Relaxed surfaces of CoSnTe (Pbca)

Miller indices refer to the conventional cell with roughly a = 6.3 Å, b = 6.4 Å, c = 11.8 Å. A slab's termination, or an adsorbate's site, needn't be the most stable one. Unless it was free, the lattice is the bulk crystal's, which may come from another functional.

A (001) slab with CO2H added as an adsorbate (1 C, 8 Co, 1 H, 2 O, 8 Sn and 8 Te atoms), relaxed in r2SCAN with the first 16 atoms held:
28
Lattice="6.4586 0 0 0 6.5163 0 0 0 24.1884" pbc="T T F"
Te 2.364 2.992 5.91
Te 0.866 6.25 5.91
Co 3.08 0.715 6.721
Co 0.149 3.973 6.721
Sn 5.399 1.761 7.033
Sn 4.289 5.019 7.033
Sn 2.117 1.545 8.813
Sn 1.112 4.803 8.813
Co 6.352 2.586 9.33
Co 3.336 5.844 9.33
Te 5.661 0.177 10.003
Te 4.027 3.435 10.003
Te 2.431 0.177 11.685
Te 0.798 3.435 11.685
Co 3.122 2.586 12.358
Co 0.107 5.844 12.358
Sn 4.339 4.81 12.846
Sn 5.341 1.556 12.919
Sn 2.206 1.675 14.632
Sn 1.104 4.879 14.773
Co 3.402 3.881 14.905
Co 6.396 0.603 15.064
Te 5.569 2.953 15.729
Te 4.084 6.17 15.723
C 0.524 0.135 16.801
O 1.075 5.533 16.953
H 6.424 1.673 17.743
O 0.405 0.827 17.931

A (001) slab with CO2H added as an adsorbate (1 C, 8 Co, 1 H, 2 O, 8 Sn and 8 Te atoms), relaxed in r2SCAN with the first 16 atoms held:
28
Lattice="6.4586 0 0 0 6.5163 0 0 0 24.1884" pbc="T T F"
Te 2.364 2.992 5.91
Te 0.866 6.25 5.91
Co 3.08 0.715 6.721
Co 0.149 3.973 6.721
Sn 5.399 1.761 7.033
Sn 4.289 5.019 7.033
Sn 2.117 1.545 8.813
Sn 1.112 4.803 8.813
Co 6.352 2.586 9.33
Co 3.336 5.844 9.33
Te 5.661 0.177 10.003
Te 4.027 3.435 10.003
Te 2.431 0.177 11.685
Te 0.798 3.435 11.685
Co 3.122 2.586 12.358
Co 0.107 5.844 12.358
Sn 5.342 1.55 12.852
Sn 4.344 4.822 12.93
Sn 1.022 4.927 14.628
Sn 2.135 1.604 14.786
Co 6.281 0.613 14.902
Co 3.283 3.854 15.062
Te 5.602 2.908 15.723
Te 4.128 6.188 15.735
C 2.693 3.414 16.785
O 2.171 2.296 17.02
O 2.812 4.233 17.844
H 2.448 3.755 18.609

A (001) slab with CO2H added as an adsorbate (1 C, 8 Co, 1 H, 2 O, 8 Sn and 8 Te atoms), relaxed in r2SCAN with the first 16 atoms held:
28
Lattice="6.4586 0 0 0 6.5163 0 0 0 24.1884" pbc="T T F"
Te 2.364 2.992 5.91
Te 0.866 6.25 5.91
Co 3.08 0.715 6.721
Co 0.149 3.973 6.721
Sn 5.399 1.761 7.033
Sn 4.289 5.019 7.033
Sn 2.117 1.545 8.813
Sn 1.112 4.803 8.813
Co 6.352 2.586 9.33
Co 3.336 5.844 9.33
Te 5.661 0.177 10.003
Te 4.027 3.435 10.003
Te 2.431 0.177 11.685
Te 0.798 3.435 11.685
Co 3.122 2.586 12.358
Co 0.107 5.844 12.358
Sn 4.348 4.819 12.849
Sn 5.343 1.54 12.986
Sn 1.011 4.885 14.61
Sn 2.117 1.653 14.836
Co 3.315 3.857 14.837
Co 6.334 0.548 15.094
Te 5.481 2.955 15.72
Te 3.992 6.092 15.722
O 0.359 0.324 16.995
O 1.953 1.913 17.111
C 1.186 1.051 17.61
H 1.231 0.904 18.698

A (001) slab (8 Co, 8 Sn and 8 Te atoms), relaxed in HSE06+D4 with the first 16 atoms held:
24
Lattice="6.4586 0 0 0 6.5163 0 0 0 24.1884" pbc="T T F"
Te 2.364 2.992 5.91
Te 0.866 6.25 5.91
Co 3.08 0.715 6.721
Co 0.149 3.973 6.721
Sn 5.399 1.761 7.033
Sn 4.289 5.019 7.033
Sn 2.117 1.545 8.813
Sn 1.112 4.803 8.813
Co 6.352 2.586 9.33
Co 3.336 5.844 9.33
Te 5.661 0.177 10.003
Te 4.027 3.435 10.003
Te 2.431 0.177 11.685
Te 0.798 3.435 11.685
Co 3.122 2.586 12.358
Co 0.107 5.844 12.358
Sn 5.361 1.55 12.824
Sn 4.327 4.808 12.824
Sn 2.192 1.743 14.565
Sn 1.038 5.001 14.565
Co 6.344 0.709 14.916
Co 3.344 3.967 14.916
Te 5.603 3.015 15.626
Te 4.084 6.273 15.626

A (001) slab with CO2H added as an adsorbate (1 C, 8 Co, 1 H, 2 O, 8 Sn and 8 Te atoms, net moment 1 μB), relaxed in HSE06+D4 with the first 16 atoms held:
28
Lattice="6.4586 0 0 0 6.5163 0 0 0 24.1884" pbc="T T F"
Te 2.364 2.992 5.91
Te 0.866 6.25 5.91
Co 3.08 0.715 6.721
Co 0.149 3.973 6.721
Sn 5.399 1.761 7.033
Sn 4.289 5.019 7.033
Sn 2.117 1.545 8.813
Sn 1.112 4.803 8.813
Co 6.352 2.586 9.33
Co 3.336 5.844 9.33
Te 5.661 0.177 10.003
Te 4.027 3.435 10.003
Te 2.431 0.177 11.685
Te 0.798 3.435 11.685
Co 3.122 2.586 12.358
Co 0.107 5.844 12.358
Sn 4.305 4.893 12.811
Sn 5.387 1.629 12.96
Sn 1.055 4.497 14.563
Co 3.392 3.564 14.782
Co 6.379 0.267 14.94
Sn 2.191 1.349 14.929
Te 4.054 5.871 15.673
Te 5.607 2.687 15.755
O 0.476 6.278 16.858
O 1.918 1.44 17.166
C 1.207 0.49 17.566
H 1.225 0.27 18.642
